Relaxed structures: GaAs0.4375P0.5625/AlAs on GaAs(001)

Each layer is strained to the substrate's lattice, and an alloy is one quasirandom cell.

A superlattice of the two layers (Al24As33Ga24P15), relaxed in r2SCAN:
96
Lattice="7.9917 0 0 0 7.9917 0 0 0 33.2895" pbc="T T T"
Ga 7.947 0.002 0.681
Ga 0.001 3.995 0.719
Ga 3.995 4.007 0.7
Ga 4.037 7.98 0.663
P 2.006 4.003 2.043
P 5.986 4.002 2.021
As 2.004 7.988 2.041
P 5.984 7.986 2.022
Ga 5.953 2.001 3.326
Ga 2.044 2.044 3.394
Ga 2.001 5.952 3.418
Ga 5.991 5.991 3.352
P 4.023 2.006 4.712
As 7.97 2.004 4.727
P 4.02 5.986 4.705
P 7.967 5.986 4.706
Ga 4.052 4 6.035
Ga 4.045 7.988 6.022
Ga 7.934 4.052 6.081
Ga 7.941 7.935 6.072
As 2.012 4.012 7.416
P 5.978 4.012 7.422
As 2.013 7.975 7.414
P 5.978 7.975 7.42
Ga 5.99 2.004 8.721
Ga 2 1.997 8.799
Ga 2.053 5.994 8.848
Ga 5.943 5.987 8.769
As 4.019 2.005 10.175
As 7.967 2.006 10.174
P 4.022 5.987 10.173
As 7.971 5.987 10.173
Ga 4.052 7.939 11.522
Ga 4.01 4.048 11.558
Ga 7.979 3.999 11.606
Ga 7.934 7.99 11.57
P 2.014 4.013 12.892
P 5.978 4.011 12.915
As 2.013 7.978 12.892
P 5.976 7.977 12.917
Ga 2.054 2.045 14.231
Ga 5.939 2.001 14.212
Ga 2 5.95 14.281
Ga 5.99 5.99 14.263
P 4.001 2.007 15.601
As 7.988 2.006 15.583
P 4 5.985 15.603
P 7.987 5.984 15.598
Al 4.005 3.999 16.927
Al 0.002 7.951 16.941
Al 3.994 7.989 16.91
Al 7.983 4.036 16.958
As 2.006 7.985 18.347
As 5.986 7.985 18.345
As 2.006 4.002 18.35
As 5.985 4.003 18.368
Al 1.998 1.997 19.764
Al 5.993 1.993 19.769
Al 2.007 5.994 19.777
Al 5.985 5.998 19.782
As 0.001 1.996 21.189
As 3.995 1.996 21.191
As 0.001 5.995 21.191
As 3.995 5.995 21.207
Al 0.001 0 22.614
Al 3.995 0.003 22.62
Al 0 3.995 22.612
Al 3.996 3.992 22.618
As 1.997 0.001 24.038
As 5.995 0.001 24.038
As 1.997 3.995 24.038
As 5.995 3.995 24.037
Al 1.997 1.997 25.459
Al 5.994 1.998 25.46
Al 1.998 5.995 25.458
Al 5.994 5.994 25.459
As 0.001 1.996 26.879
As 3.995 1.996 26.881
As 0.001 5.995 26.881
As 3.995 5.995 26.881
Al -0.001 0.001 28.305
Al 3.996 0 28.307
Al 0.004 3.994 28.297
Al 3.992 3.996 28.3
As 1.996 0.002 29.729
As 5.995 0.002 29.73
As 1.996 3.994 29.727
As 5.995 3.994 29.709
Al 5.993 2.009 31.145
Al 1.99 5.993 31.146
Al 6.001 5.982 31.135
Al 1.998 1.998 31.155
As 4.001 5.983 32.541
As 4 2.007 32.563
As 7.986 2.008 32.565
As 7.987 5.984 32.566
